Relaxed structures from a DFT study of these cases:
- the reaction MoCl5 → MoCl4(NH)* + Cl* (in which its Mo-Cl bond parts, with what it took from the surface in brackets) on AlN(0001), with NH2 on three in four of the top Al atoms and NH3 on the rest
- the reaction N-H* + MoCl5 → N-MoCl4* + HCl on AlN(0001), with NH2 on three in four of the top Al atoms and NH3 on the rest
- MoCl5 adsorbed on AlN(0001), with NH2 on three in four of the top Al atoms and NH3 on the rest

They can include metastable forms and reference structures, such as a clean host or a free molecule. Learned potentials proposed many of the starting structures, and made any amorphous part.

A slab (Al48Cl5H36MoN60, net moment 1 μB), relaxed in r2SCAN+rVV10 with the first 57 atoms held:
150
Lattice="10.7517 0 0 -5.3759 9.3113 0 0 0 30" pbc="T T F"
H 1.787 0.009 6
H -0.886 1.552 6
H 1.786 3.095 6
H 7.163 3.113 6
H 4.49 4.656 6
H 1.787 6.216 6
H 7.163 6.199 6
H -0.885 7.759 6
H 1.787 9.303 6
N 7.169 0.002 7.022
N 4.48 1.552 7.023
N 9.854 1.552 7.022
N 1.793 3.106 7.022
N 7.169 3.103 7.022
N -0.896 4.656 7.023
N 4.478 4.656 7.022
N -3.583 6.209 7.023
N 1.793 6.206 7.022
N -0.897 7.76 7.023
N 4.48 7.759 7.023
N -3.583 9.31 7.023
Al 3.621 0.063 7.587
Al 0.896 1.552 7.617
Al 6.199 1.552 7.587
Al 3.62 3.04 7.587
Al -1.755 3.167 7.587
Al 0.823 4.656 7.587
Al 6.272 4.656 7.617
Al -1.755 6.144 7.587
Al 3.62 6.271 7.587
Al 0.896 7.76 7.617
Al 6.199 7.759 7.587
Al 3.621 9.248 7.587
N 3.584 0 9.482
N 8.96 0 9.482
N 0.896 1.552 9.482
N 6.272 1.552 9.482
N -1.792 3.104 9.482
N 3.584 3.104 9.482
N 0.896 4.656 9.482
N 6.272 4.656 9.482
N -1.792 6.208 9.482
N 3.584 6.208 9.482
N -4.48 7.759 9.482
N 0.896 7.759 9.482
Al 1.792 0 10.07
Al 7.168 0 10.07
Al -0.896 1.552 10.07
Al 4.48 1.552 10.07
Al 1.792 3.104 10.07
Al 7.168 3.104 10.07
Al -0.896 4.656 10.07
Al 4.48 4.656 10.07
Al -3.584 6.208 10.07
Al 1.792 6.208 10.07
Al -0.896 7.759 10.07
Al 4.48 7.759 10.07
N 1.791 0.006 11.945
N 7.162 6.204 11.947
N -0.889 7.758 11.946
N -0.893 1.549 11.953
N 4.481 1.553 11.958
N 1.786 3.103 11.95
N 7.169 3.108 11.951
N -0.895 4.655 11.956
N 4.482 4.652 11.95
N 1.795 6.214 11.951
N 4.479 7.758 11.959
N 1.789 9.309 11.952
Al 8.954 0.001 12.567
Al 0.896 1.553 12.578
Al 6.278 1.554 12.567
Al 3.576 3.107 12.566
Al 8.96 3.099 12.565
Al 0.902 4.663 12.565
Al 6.269 4.653 12.58
Al -1.797 6.212 12.552
Al 3.586 6.199 12.569
Al -4.474 7.763 12.557
Al 0.898 7.76 12.585
Al -1.793 9.304 12.554
N 3.564 3.098 14.449
N 0.899 4.678 14.447
N -1.804 6.211 14.425
N -4.469 7.771 14.435
N -1.794 9.299 14.431
N 0.895 1.552 14.456
N 6.276 1.56 14.451
N -1.784 3.098 14.451
N 6.268 4.651 14.456
N 3.599 6.194 14.455
N 0.898 7.76 14.465
N 3.575 9.307 14.452
Al 4.475 1.544 14.97
Al -0.899 4.667 14.976
Al 4.49 7.758 14.978
Al 1.802 0.009 15.068
Al 7.157 0.004 15.096
Al 9.858 1.54 15.069
Al 1.766 3.113 15.076
Al 7.176 3.111 15.087
Al 4.485 4.629 15.088
Al 1.809 6.223 15.09
Al 7.161 6.208 15.054
Al -0.898 7.749 15.064
N 7.038 0.044 16.939
N 1.846 0.092 16.947
N 4.44 1.444 16.894
N 9.853 1.427 16.919
N 1.557 3.154 16.905
N 7.297 3.19 16.931
N 4.516 4.426 16.924
N -0.941 4.758 16.906
N 7.022 6.192 16.906
N 1.956 6.344 16.931
N -0.85 7.617 16.914
N 4.576 7.712 16.913
H 5.225 0.859 17.207
H 3.549 1.006 17.191
H -1.838 4.388 17.235
H 7.016 5.223 17.224
H -0.86 5.769 17.166
H 5.402 7.125 17.171
H 0.997 0.564 17.258
H 4.533 2.381 17.291
H -0.17 4.2 17.282
H 3.697 7.316 17.266
H -0.043 8.121 17.272
H 4.707 8.648 17.295
H 9.1 0.999 17.438
H 8.015 2.662 17.408
H 1.761 4.007 17.404
H 3.676 4.11 17.39
H 2.598 5.713 17.39
H -2.994 6.626 17.447
H -3.581 8.492 17.388
H 7.191 0.891 17.464
H -0.388 2.087 17.491
H 1.836 2.38 17.49
H 6.458 3.237 17.493
H 5.018 5.05 17.54
H 1.139 6.461 17.516
H -1.624 7.99 17.45
H 1.938 8.544 17.479
Cl 3.074 2.507 19.841
Cl -3.816 7.704 19.92
Cl 0.18 1.23 20.079
Cl -0.924 8.988 20.107
Mo 2.316 0.459 20.532
Cl 2.347 0.497 22.727

A slab (Al48Cl5H36MoN60, net moment 1 μB), relaxed in r2SCAN+rVV10 with the first 57 atoms held:
150
Lattice="10.7517 0 0 -5.3759 9.3113 0 0 0 30" pbc="T T F"
H 1.787 0.009 6
H -0.886 1.552 6
H 1.786 3.095 6
H 7.163 3.113 6
H 4.49 4.656 6
H 1.787 6.216 6
H 7.163 6.199 6
H -0.885 7.759 6
H 1.787 9.303 6
N 7.169 0.002 7.022
N 4.48 1.552 7.023
N 9.854 1.552 7.022
N 1.793 3.106 7.022
N 7.169 3.103 7.022
N -0.896 4.656 7.023
N 4.478 4.656 7.022
N -3.583 6.209 7.023
N 1.793 6.206 7.022
N -0.897 7.76 7.023
N 4.48 7.759 7.023
N -3.583 9.31 7.023
Al 3.621 0.063 7.587
Al 0.896 1.552 7.617
Al 6.199 1.552 7.587
Al 3.62 3.04 7.587
Al -1.755 3.167 7.587
Al 0.823 4.656 7.587
Al 6.272 4.656 7.617
Al -1.755 6.144 7.587
Al 3.62 6.271 7.587
Al 0.896 7.76 7.617
Al 6.199 7.759 7.587
Al 3.621 9.248 7.587
N 3.584 0 9.482
N 8.96 0 9.482
N 0.896 1.552 9.482
N 6.272 1.552 9.482
N -1.792 3.104 9.482
N 3.584 3.104 9.482
N 0.896 4.656 9.482
N 6.272 4.656 9.482
N -1.792 6.208 9.482
N 3.584 6.208 9.482
N -4.48 7.759 9.482
N 0.896 7.759 9.482
Al 1.792 0 10.07
Al 7.168 0 10.07
Al -0.896 1.552 10.07
Al 4.48 1.552 10.07
Al 1.792 3.104 10.07
Al 7.168 3.104 10.07
Al -0.896 4.656 10.07
Al 4.48 4.656 10.07
Al -3.584 6.208 10.07
Al 1.792 6.208 10.07
Al -0.896 7.759 10.07
Al 4.48 7.759 10.07
N 1.792 0.005 11.948
N 1.789 3.102 11.949
N 4.483 4.657 11.949
N 1.789 6.21 11.948
N 7.165 6.203 11.946
N -0.891 7.76 11.947
N -0.891 1.55 11.952
N 4.479 1.554 11.958
N 7.165 3.106 11.951
N -0.896 4.653 11.955
N 4.48 7.76 11.955
N 1.79 9.309 11.96
Al 8.964 0.002 12.56
Al 0.9 1.553 12.582
Al 6.271 1.558 12.562
Al 3.578 3.111 12.566
Al 8.958 3.099 12.565
Al 0.901 4.656 12.566
Al 6.271 4.657 12.58
Al -1.795 6.211 12.558
Al 3.58 6.204 12.564
Al -4.472 7.76 12.559
Al 0.892 7.751 12.577
Al -1.793 9.306 12.566
N 3.576 3.111 14.444
N 8.958 3.095 14.447
N 0.897 4.66 14.447
N -1.793 6.214 14.43
N 3.577 6.208 14.44
N -4.472 7.761 14.433
N -1.789 9.307 14.445
N 0.899 1.553 14.458
N 6.272 1.553 14.458
N 6.271 4.654 14.456
N 0.897 7.756 14.463
N 3.582 9.309 14.454
Al 4.467 1.556 14.996
Al -0.902 4.661 14.98
Al 4.491 7.747 14.988
Al 1.788 9.307 14.986
Al 1.797 0.001 15.078
Al -0.884 1.549 15.084
Al 1.782 3.107 15.084
Al 7.172 3.119 15.09
Al 4.483 4.658 15.081
Al 1.789 6.201 15.099
Al 7.167 6.206 15.073
Al -0.901 7.757 15.095
N 1.852 0.083 16.931
N -0.807 1.442 16.926
N 4.37 1.628 16.929
N 1.658 3.132 16.941
N 7.207 3.204 16.948
N 4.477 4.59 16.936
N -0.963 4.657 16.916
N 1.821 6.145 16.934
N 7.102 6.242 16.928
N -0.968 7.693 16.936
N 4.582 7.703 16.921
H 3.48 1.165 17.202
H 4.361 2.627 17.212
H -1.827 4.162 17.203
H 5.474 7.219 17.173
Cl 1.816 9.293 17.222
H 0.961 0.449 17.264
H 1.735 2.199 17.332
H 6.315 3.493 17.339
H -0.126 4.162 17.257
H 3.64 5.06 17.281
H 7.157 5.309 17.324
H -0.981 5.628 17.255
H -2.822 6.711 17.295
H 3.798 7.191 17.326
H 4.589 8.661 17.288
H 5.136 1.156 17.403
H 9.067 1.385 17.419
H -0.242 2.16 17.365
H 7.386 2.305 17.377
H 2.39 3.654 17.407
H 5.238 5.1 17.369
H 1.467 5.35 17.442
H -0.08 7.622 17.408
H -1.489 8.401 17.434
H -3.418 8.513 17.418
H 1.718 6.96 17.518
H 8.174 2.645 19.506
H 9.425 1.504 19.589
N 8.507 1.78 19.921
Cl 5.696 2.027 20.134
Cl 0.443 8.158 20.253
Cl 3.62 8.325 20.299
Mo 7.329 0.529 20.757
Cl 7.471 0.808 22.941

A slab (Al48Cl5H36MoN60, net moment 1 μB), relaxed in r2SCAN+rVV10 with the first 57 atoms held:
150
Lattice="10.7517 0 0 -5.3759 9.3113 0 0 0 30" pbc="T T F"
H 1.787 0.009 6
H -0.886 1.552 6
H 1.786 3.095 6
H 7.163 3.113 6
H 4.49 4.656 6
H 1.787 6.216 6
H 7.163 6.199 6
H -0.885 7.759 6
H 1.787 9.303 6
N 7.169 0.002 7.022
N 4.48 1.552 7.023
N 9.854 1.552 7.022
N 1.793 3.106 7.022
N 7.169 3.103 7.022
N -0.896 4.656 7.023
N 4.478 4.656 7.022
N -3.583 6.209 7.023
N 1.793 6.206 7.022
N -0.897 7.76 7.023
N 4.48 7.759 7.023
N -3.583 9.31 7.023
Al 3.621 0.063 7.587
Al 0.896 1.552 7.617
Al 6.199 1.552 7.587
Al 3.62 3.04 7.587
Al -1.755 3.167 7.587
Al 0.823 4.656 7.587
Al 6.272 4.656 7.617
Al -1.755 6.144 7.587
Al 3.62 6.271 7.587
Al 0.896 7.76 7.617
Al 6.199 7.759 7.587
Al 3.621 9.248 7.587
N 3.584 0 9.482
N 8.96 0 9.482
N 0.896 1.552 9.482
N 6.272 1.552 9.482
N -1.792 3.104 9.482
N 3.584 3.104 9.482
N 0.896 4.656 9.482
N 6.272 4.656 9.482
N -1.792 6.208 9.482
N 3.584 6.208 9.482
N -4.48 7.759 9.482
N 0.896 7.759 9.482
Al 1.792 0 10.07
Al 7.168 0 10.07
Al -0.896 1.552 10.07
Al 4.48 1.552 10.07
Al 1.792 3.104 10.07
Al 7.168 3.104 10.07
Al -0.896 4.656 10.07
Al 4.48 4.656 10.07
Al -3.584 6.208 10.07
Al 1.792 6.208 10.07
Al -0.896 7.759 10.07
Al 4.48 7.759 10.07
N 1.79 0.008 11.946
N 7.163 6.203 11.945
N -0.89 7.757 11.945
N -0.893 1.549 11.953
N 4.48 1.555 11.957
N 1.786 3.102 11.952
N 7.17 3.108 11.952
N -0.894 4.654 11.957
N 4.483 4.652 11.95
N 1.794 6.211 11.951
N 4.478 7.76 11.959
N 1.789 9.31 11.951
Al 8.954 0.004 12.57
Al 0.895 1.554 12.587
Al 6.277 1.555 12.563
Al -1.79 3.098 12.566
Al 3.575 3.107 12.568
Al 0.903 4.661 12.569
Al 6.269 4.655 12.578
Al -1.797 6.21 12.551
Al 3.586 6.2 12.567
Al -4.473 7.763 12.554
Al 0.898 7.758 12.58
Al -1.793 9.305 12.552
N 6.274 1.562 14.447
N -1.803 6.209 14.424
N -4.467 7.765 14.43
N -1.79 9.3 14.425
N 0.893 1.553 14.468
N -1.783 3.098 14.453
N 3.566 3.101 14.452
N 0.902 4.673 14.454
N 6.269 4.654 14.456
N 3.6 6.195 14.451
N 0.898 7.758 14.456
N 3.571 9.309 14.457
Al 4.474 1.546 14.971
Al -0.897 4.665 14.978
Al 4.491 7.758 14.973
Al 1.803 0.003 15.068
Al 7.15 0.002 15.088
Al 9.854 1.539 15.096
Al 1.771 3.11 15.093
Al 7.177 3.111 15.067
Al 4.486 4.634 15.087
Al 1.811 6.225 15.086
Al 7.164 6.208 15.057
Al -0.897 7.75 15.054
N 7.005 0.042 16.939
N 1.885 0.102 16.925
N 9.886 1.431 16.941
N 4.436 1.463 16.893
N 1.598 3.172 16.934
N 7.269 3.169 16.917
N 4.533 4.456 16.928
N -0.911 4.773 16.911
N 7.058 6.208 16.919
N 1.963 6.347 16.921
N -0.837 7.616 16.902
N 4.612 7.765 16.902
H 5.218 0.878 17.215
H 3.535 1.018 17.173
H -0.819 5.791 17.157
H 5.454 7.215 17.172
H -0.009 8.103 17.238
H 4.721 8.737 17.215
H 1.048 0.566 17.269
H 4.528 2.397 17.297
H -0.141 4.213 17.289
H -1.799 4.427 17.272
H 6.987 5.256 17.269
H 3.761 7.373 17.31
H 7.246 0.902 17.413
H -0.277 2.081 17.449
H 1.79 4.053 17.393
H 3.688 4.152 17.391
H 2.657 5.784 17.392
H -2.91 6.609 17.42
H -1.59 8.039 17.429
H -3.465 8.537 17.432
H 2.04 8.566 17.425
H 9.115 1.135 17.518
H 1.924 2.417 17.523
H 8.018 2.757 17.456
H 6.442 3.291 17.486
H 5.012 5.111 17.53
H 1.178 6.478 17.543
Cl 4.299 0.019 19.899
Cl 3.227 8.865 19.863
Cl 6.7 2.062 20.058
Cl 0.835 6.849 20.272
Mo 1.077 9.128 20.607
Cl 1.103 9.23 22.801

A slab (Al48Cl5H36MoN60, net moment 1 μB), relaxed in r2SCAN+rVV10 with the first 57 atoms held:
150
Lattice="10.7517 0 0 -5.3759 9.3113 0 0 0 30" pbc="T T F"
H 1.787 0.009 6
H -0.886 1.552 6
H 1.786 3.095 6
H 7.163 3.113 6
H 4.49 4.656 6
H 1.787 6.216 6
H 7.163 6.199 6
H -0.885 7.759 6
H 1.787 9.303 6
N 7.169 0.002 7.022
N 4.48 1.552 7.023
N 9.854 1.552 7.022
N 1.793 3.106 7.022
N 7.169 3.103 7.022
N -0.896 4.656 7.023
N 4.478 4.656 7.022
N -3.583 6.209 7.023
N 1.793 6.206 7.022
N -0.897 7.76 7.023
N 4.48 7.759 7.023
N -3.583 9.31 7.023
Al 3.621 0.063 7.587
Al 0.896 1.552 7.617
Al 6.199 1.552 7.587
Al 3.62 3.04 7.587
Al -1.755 3.167 7.587
Al 0.823 4.656 7.587
Al 6.272 4.656 7.617
Al -1.755 6.144 7.587
Al 3.62 6.271 7.587
Al 0.896 7.76 7.617
Al 6.199 7.759 7.587
Al 3.621 9.248 7.587
N 3.584 0 9.482
N 8.96 0 9.482
N 0.896 1.552 9.482
N 6.272 1.552 9.482
N -1.792 3.104 9.482
N 3.584 3.104 9.482
N 0.896 4.656 9.482
N 6.272 4.656 9.482
N -1.792 6.208 9.482
N 3.584 6.208 9.482
N -4.48 7.759 9.482
N 0.896 7.759 9.482
Al 1.792 0 10.07
Al 7.168 0 10.07
Al -0.896 1.552 10.07
Al 4.48 1.552 10.07
Al 1.792 3.104 10.07
Al 7.168 3.104 10.07
Al -0.896 4.656 10.07
Al 4.48 4.656 10.07
Al -3.584 6.208 10.07
Al 1.792 6.208 10.07
Al -0.896 7.759 10.07
Al 4.48 7.759 10.07
N 1.788 0.004 11.949
N 1.789 3.098 11.947
N 4.478 4.657 11.947
N -3.585 6.207 11.944
N -0.889 7.759 11.945
N -0.893 1.551 11.953
N 4.48 1.551 11.956
N 7.166 3.105 11.955
N -0.892 4.655 11.953
N 1.793 6.212 11.951
N 4.479 7.763 11.958
N 1.792 9.308 11.961
Al 8.964 0.005 12.575
Al 0.896 1.553 12.589
Al 6.269 1.55 12.556
Al -1.786 3.102 12.559
Al 3.576 3.106 12.564
Al 0.907 4.654 12.564
Al 6.266 4.664 12.561
Al -1.791 6.212 12.558
Al 3.583 6.207 12.57
Al -4.476 7.761 12.565
Al 0.893 7.753 12.581
Al -1.797 9.303 12.56
N -1.794 3.108 14.446
N 3.577 3.1 14.441
N 0.91 4.658 14.439
N 6.265 4.658 14.429
N -1.786 6.213 14.429
N -4.477 7.754 14.443
N -1.797 9.303 14.433
N 8.957 0.006 14.474
N 0.891 1.554 14.464
N 6.269 1.551 14.459
N 3.592 6.209 14.454
N 0.897 7.76 14.465
Al 4.458 1.544 14.991
Al 7.167 3.118 14.989
Al -0.884 4.669 14.983
Al 4.491 7.753 15.016
Al 1.787 9.305 15.027
Al 1.79 -0.001 15.079
Al -0.889 1.563 15.119
Al 1.782 3.106 15.099
Al 4.482 4.648 15.071
Al -3.577 6.197 15.063
Al 1.799 6.207 15.09
Al -0.905 7.766 15.097
N 1.873 0.125 16.915
N 4.357 1.489 16.922
N -0.862 1.622 16.948
N 1.737 3.155 16.925
N 7.071 3.263 16.912
N 4.512 4.44 16.903
N -0.815 4.718 16.913
N -3.427 6.051 16.886
N 1.681 6.202 16.925
N -0.977 7.761 16.914
N 4.583 7.835 16.951
H 3.423 1.041 17.127
H 6.069 3.441 17.146
Cl 7.2 0.096 17.243
H 3.596 4.105 17.201
H 7.484 4.183 17.153
H 0.059 5.227 17.168
H -2.723 6.704 17.235
H 4.498 8.819 17.234
H 1.052 0.559 17.322
H 5.086 0.916 17.343
H 4.384 2.425 17.328
H -0.796 3.771 17.291
H -1.616 5.231 17.288
H 5.486 7.549 17.336
H -0.057 2.039 17.398
H 1.602 7.102 17.381
H 1.971 2.378 17.523
H 7.462 2.511 17.466
H 1.565 3.966 17.495
H 2.386 5.719 17.468
H -0.261 7.337 17.481
H 3.888 7.32 17.5
H -1.458 8.429 17.489
H -3.356 8.615 17.489
H 9.233 1.287 17.634
H 4.759 5.146 17.589
H 6.614 5.998 17.603
Cl 3.677 6.175 19.6
Cl -4.143 7.546 19.645
N 9.291 0.158 20.018
H 8.76 1.017 20.107
Mo 4.563 8.094 20.811
Cl 3.03 7.542 22.431
Cl -4.823 8.943 22.456

A slab (Al48Cl5H36MoN60, net moment 1 μB), relaxed in r2SCAN+rVV10 with the first 57 atoms held:
150
Lattice="10.7517 0 0 -5.3759 9.3113 0 0 0 30" pbc="T T F"
H 1.787 0.009 6
H -0.886 1.552 6
H 1.786 3.095 6
H 7.163 3.113 6
H 4.49 4.656 6
H 1.787 6.216 6
H 7.163 6.199 6
H -0.885 7.759 6
H 1.787 9.303 6
N 7.169 0.002 7.022
N 4.48 1.552 7.023
N 9.854 1.552 7.022
N 1.793 3.106 7.022
N 7.169 3.103 7.022
N -0.896 4.656 7.023
N 4.478 4.656 7.022
N -3.583 6.209 7.023
N 1.793 6.206 7.022
N -0.897 7.76 7.023
N 4.48 7.759 7.023
N -3.583 9.31 7.023
Al 3.621 0.063 7.587
Al 0.896 1.552 7.617
Al 6.199 1.552 7.587
Al 3.62 3.04 7.587
Al -1.755 3.167 7.587
Al 0.823 4.656 7.587
Al 6.272 4.656 7.617
Al -1.755 6.144 7.587
Al 3.62 6.271 7.587
Al 0.896 7.76 7.617
Al 6.199 7.759 7.587
Al 3.621 9.248 7.587
N 3.584 0 9.482
N 8.96 0 9.482
N 0.896 1.552 9.482
N 6.272 1.552 9.482
N -1.792 3.104 9.482
N 3.584 3.104 9.482
N 0.896 4.656 9.482
N 6.272 4.656 9.482
N -1.792 6.208 9.482
N 3.584 6.208 9.482
N -4.48 7.759 9.482
N 0.896 7.759 9.482
Al 1.792 0 10.07
Al 7.168 0 10.07
Al -0.896 1.552 10.07
Al 4.48 1.552 10.07
Al 1.792 3.104 10.07
Al 7.168 3.104 10.07
Al -0.896 4.656 10.07
Al 4.48 4.656 10.07
Al -3.584 6.208 10.07
Al 1.792 6.208 10.07
Al -0.896 7.759 10.07
Al 4.48 7.759 10.07
N 1.795 0.007 11.949
N 1.786 3.102 11.947
N 7.168 3.108 11.948
N 4.483 4.652 11.947
N 7.166 6.203 11.95
N -0.89 7.758 11.946
N -0.892 1.549 11.95
N 4.478 1.551 11.961
N -0.897 4.657 11.96
N 1.792 6.215 11.952
N 4.479 7.76 11.954
N 1.787 9.307 11.954
Al 8.955 0.003 12.566
Al 0.896 1.554 12.581
Al 6.278 1.556 12.563
Al 3.574 3.108 12.563
Al 8.959 3.096 12.565
Al 0.903 4.659 12.561
Al 6.27 4.652 12.579
Al -1.793 6.217 12.561
Al 3.587 6.201 12.561
Al -4.474 7.764 12.552
Al 0.892 7.759 12.588
Al -1.79 9.3 12.566
N 6.275 1.565 14.443
N -1.785 3.095 14.448
N 3.563 3.104 14.444
N 0.902 4.67 14.44
N -1.794 6.222 14.445
N 3.598 6.197 14.441
N -4.472 7.768 14.425
N 3.574 9.307 14.449
N 0.896 1.554 14.458
N 6.269 4.651 14.455
N 0.886 7.757 14.473
N -1.782 9.289 14.452
Al 4.476 1.553 14.962
Al -0.896 4.662 14.959
Al 7.156 6.21 15.048
Al 4.488 7.758 14.974
Al 1.795 0.005 15.063
Al 7.155 0.009 15.077
Al 9.858 1.539 15.091
Al 1.769 3.111 15.086
Al 7.177 3.112 15.091
Al 4.483 4.638 15.081
Al 1.812 6.218 15.066
Al -0.893 7.745 15.118
N 1.862 0.099 16.918
N 7.008 0.065 16.912
N 9.871 1.385 16.932
N 4.413 1.563 16.882
N 1.578 3.173 16.922
N 7.285 3.213 16.933
N 4.525 4.479 16.923
N -0.954 4.722 16.879
N 7.055 6.23 16.896
N 1.908 6.353 16.896
N 4.583 7.745 16.907
N -0.87 7.756 17.066
H 3.52 1.14 17.193
H 4.496 2.536 17.205
H -1.853 4.322 17.183
H -0.892 5.681 17.239
H 5.42 7.185 17.176
H -0.028 8.323 17.235
H 4.694 8.715 17.226
H 1.046 0.606 17.253
H 5.182 1.017 17.274
H -0.188 4.159 17.261
H 7.093 5.276 17.252
H 3.721 7.345 17.285
H -1.633 8.378 17.336
H 7.121 0.93 17.419
H 9.042 1.074 17.416
H 7.939 2.637 17.441
H 1.74 4.052 17.394
H 3.667 4.269 17.414
H 2.529 5.774 17.441
H -2.928 6.695 17.362
H -3.563 8.529 17.415
H -0.381 2.064 17.49
H 1.871 2.421 17.53
H 6.442 3.343 17.477
H 5.079 5.107 17.489
H 1.088 6.542 17.454
H 1.987 8.606 17.461
Cl -3.05 7.485 19.762
Cl 1.435 7.666 19.763
Cl 4.489 0.568 19.966
Cl -0.69 5.236 20.044
Mo -0.814 7.557 20.112
Cl -0.818 7.588 22.343

A slab (Al48Cl5H36MoN60, net moment 1 μB), relaxed in r2SCAN+rVV10 with the first 57 atoms held:
150
Lattice="10.7517 0 0 -5.3759 9.3113 0 0 0 30" pbc="T T F"
H 1.787 0.009 6
H -0.886 1.552 6
H 1.786 3.095 6
H 7.163 3.113 6
H 4.49 4.656 6
H 1.787 6.216 6
H 7.163 6.199 6
H -0.885 7.759 6
H 1.787 9.303 6
N 7.169 0.002 7.022
N 4.48 1.552 7.023
N 9.854 1.552 7.022
N 1.793 3.106 7.022
N 7.169 3.103 7.022
N -0.896 4.656 7.023
N 4.478 4.656 7.022
N -3.583 6.209 7.023
N 1.793 6.206 7.022
N -0.897 7.76 7.023
N 4.48 7.759 7.023
N -3.583 9.31 7.023
Al 3.621 0.063 7.587
Al 0.896 1.552 7.617
Al 6.199 1.552 7.587
Al 3.62 3.04 7.587
Al -1.755 3.167 7.587
Al 0.823 4.656 7.587
Al 6.272 4.656 7.617
Al -1.755 6.144 7.587
Al 3.62 6.271 7.587
Al 0.896 7.76 7.617
Al 6.199 7.759 7.587
Al 3.621 9.248 7.587
N 3.584 0 9.482
N 8.96 0 9.482
N 0.896 1.552 9.482
N 6.272 1.552 9.482
N -1.792 3.104 9.482
N 3.584 3.104 9.482
N 0.896 4.656 9.482
N 6.272 4.656 9.482
N -1.792 6.208 9.482
N 3.584 6.208 9.482
N -4.48 7.759 9.482
N 0.896 7.759 9.482
Al 1.792 0 10.07
Al 7.168 0 10.07
Al -0.896 1.552 10.07
Al 4.48 1.552 10.07
Al 1.792 3.104 10.07
Al 7.168 3.104 10.07
Al -0.896 4.656 10.07
Al 4.48 4.656 10.07
Al -3.584 6.208 10.07
Al 1.792 6.208 10.07
Al -0.896 7.759 10.07
Al 4.48 7.759 10.07
N 1.793 0.006 11.948
N -0.892 1.548 11.949
N 1.786 3.103 11.949
N 7.169 3.11 11.949
N 4.484 4.652 11.95
N 1.794 6.214 11.95
N 7.162 6.205 11.949
N -0.891 7.754 11.948
N 1.787 9.31 11.95
N 4.48 1.553 11.958
N -0.896 4.656 11.959
N 4.479 7.759 11.959
Al 8.953 0.003 12.563
Al 0.896 1.552 12.579
Al 6.28 1.558 12.562
Al 3.576 3.108 12.562
Al 8.961 3.095 12.563
Al 0.903 4.663 12.564
Al 6.271 4.655 12.584
Al -1.8 6.211 12.562
Al 3.585 6.198 12.566
Al -4.473 7.764 12.559
Al 0.896 7.759 12.582
Al -1.79 9.302 12.558
N 6.279 1.57 14.443
N -1.781 3.09 14.445
N 3.564 3.1 14.444
N 0.903 4.677 14.447
N -1.811 6.205 14.444
N 3.596 6.193 14.449
N -4.472 7.775 14.44
N -1.78 9.295 14.436
N 3.567 9.308 14.446
N 0.895 1.552 14.456
N 6.27 4.655 14.463
N 0.896 7.761 14.461
Al 4.479 1.55 14.957
Al -0.897 4.658 14.965
Al 4.483 7.76 14.966
Al 1.808 0.012 15.07
Al 7.149 0.009 15.075
Al 9.861 1.534 15.08
Al 1.77 3.11 15.075
Al 7.182 3.117 15.087
Al 4.482 4.633 15.089
Al 1.808 6.225 15.087
Al 7.147 6.215 15.078
Al -0.894 7.741 15.081
N 7 0.062 16.918
N 1.913 0.154 16.906
N 9.88 1.361 16.922
N 4.455 1.529 16.884
N 1.588 3.181 16.915
N 7.305 3.247 16.928
N 4.511 4.445 16.93
N -0.913 4.643 16.895
N 6.974 6.257 16.918
N 1.93 6.373 16.93
N -0.873 7.568 16.918
N 4.497 7.744 16.897
H 5.205 0.912 17.214
H 3.535 1.157 17.173
H 4.601 2.488 17.224
H -0.157 4.022 17.211
H -1.832 4.284 17.197
H -0.759 5.6 17.233
H 5.252 7.111 17.198
H 3.58 7.4 17.214
H 4.678 8.695 17.236
H 1.098 0.48 17.411
H 9.059 1.026 17.407
H 7.897 2.615 17.448
H 1.746 4.052 17.402
H 3.674 4.187 17.433
H 7.227 5.429 17.444
H 1.086 6.592 17.445
H -1.689 7.264 17.433
H 7.115 0.908 17.456
H -0.36 2.013 17.5
H 1.905 2.413 17.49
H 6.459 3.438 17.45
H 5.058 5.089 17.486
H 2.515 5.754 17.471
H -3.595 7.077 17.477
H -0.342 8.2 17.5
H 1.867 8.562 17.471
H -2.928 8.85 17.5
Cl 5.448 0.106 19.926
Cl -2.749 7.869 19.985
Cl 1.845 1.682 20.074
Mo 3.509 0.487 21.027
Cl 4.41 2.457 21.836
Cl -2.186 8.936 23.045
